Relaxed surfaces of GaGe2Bi (I-42d)

Miller indices refer to the conventional cell with roughly a = 6.1 Å, c = 12.3 Å. A slab's termination, or an adsorbate's site, needn't be the most stable one. Unless it was free, the lattice is the bulk crystal's, which may come from another functional.

A (112) slab (6 Bi, 6 Ga and 12 Ge atoms), relaxed in r2SCAN+rVV10 with the first 8 atoms held:
24
Lattice="7.3722 0 0 0 8.4789 0 0 0 22.4084" pbc="T T F"
Ge 2.554 4.063 10.698
Ge 6.24 6.536 10.698
Ge 2.351 0.177 10.988
Ge 6.037 1.943 10.988
Ga 0 0 11.71
Ga 3.686 2.12 11.71
Bi 0 4.239 11.71
Bi 3.686 6.359 11.71
Ge 4.017 0.003 6.93
Ge 0.331 2.116 6.93
Ga 1.279 4.054 8.118
Ga 4.965 6.545 8.118
Bi 1.61 0.02 8.32
Bi 5.296 2.099 8.32
Ge 3.673 4.405 8.31
Ge 7.359 6.193 8.31
Ge 7.246 0.031 14.191
Ge 3.56 2.089 14.191
Ge 7.28 4.27 14.503
Ge 3.594 6.329 14.503
Ga 4.791 4.165 14.624
Ga 1.105 6.433 14.624
Bi 4.857 0.06 15.555
Bi 1.171 2.06 15.555

A (100) slab (8 Bi, 8 Ga and 16 Ge atoms), relaxed in r2SCAN+rVV10:
32
Lattice="5.9955 0 0 0 12.0626 0 0 0 26.451" pbc="T T F"
Ge 1.975 8.096 7.454
Ge 3.776 9.644 8.047
Bi 0.279 2.503 8.5
Bi 2.676 0.23 8.695
Ga 0.139 9.19 8.706
Ga 2.545 6.258 8.986
Ge 4.355 7.621 9.947
Ge 1.673 4.261 10.095
Ge 4.536 1.468 10.353
Ge 1.149 10.736 10.36
Bi 0.117 6.083 11.6
Ga 3.127 2.988 11.674
Bi 2.913 9.164 11.789
Ga 5.845 0.07 11.888
Ge 1.522 1.536 12.941
Ge 4.341 4.593 13.08
Ge 4.652 10.624 13.371
Ge 1.476 7.568 13.51
Ga 3.148 6.101 14.563
Bi 0.085 3.132 14.661
Ga 5.866 9.02 14.777
Bi 2.881 0.051 14.851
Ge 1.849 4.705 16.091
Ge 4.457 7.5 16.098
Ge 1.325 10.292 16.356
Ge 4.638 1.59 16.504
Ga 0.453 0.227 17.465
Ga 2.859 3.159 17.745
Bi 0.322 6.261 17.756
Bi 2.719 8.534 17.951
Ge 5.218 3.613 18.404
Ge 1.022 2.065 18.997

A (001) slab (6 Bi, 6 Ga and 12 Ge atoms), relaxed in r2SCAN+rVV10 with the first 12 atoms held:
24
Lattice="5.9955 0 0 0 5.9955 0 0 0 31.0461" pbc="T T F"
Ge 4.497 1.749 11.753
Ge 1.499 4.247 11.753
Bi 0 0 13.261
Ga 2.998 2.998 13.261
Ge 1.749 1.499 14.769
Ge 4.247 4.497 14.769
Ga 2.998 0 16.277
Bi 0 2.998 16.277
Ge 4.497 1.249 17.785
Ge 1.499 4.747 17.785
Ga 0 0 19.293
Bi 2.998 2.998 19.293
Bi 2.616 3.353 7.01
Ga 0.677 5.309 7.798
Ge 1.354 1.529 8.691
Ge 4.593 4.304 8.676
Bi 3.077 0.001 10.247
Ga 5.994 2.922 10.237
Ge 4.798 4.463 20.8
Ge 1.285 1.449 20.874
Bi 2.869 5.683 22.327
Ga 5.48 2.718 22.429
Ge 1.823 3.098 23.098
Ge 3.774 1.781 24.027
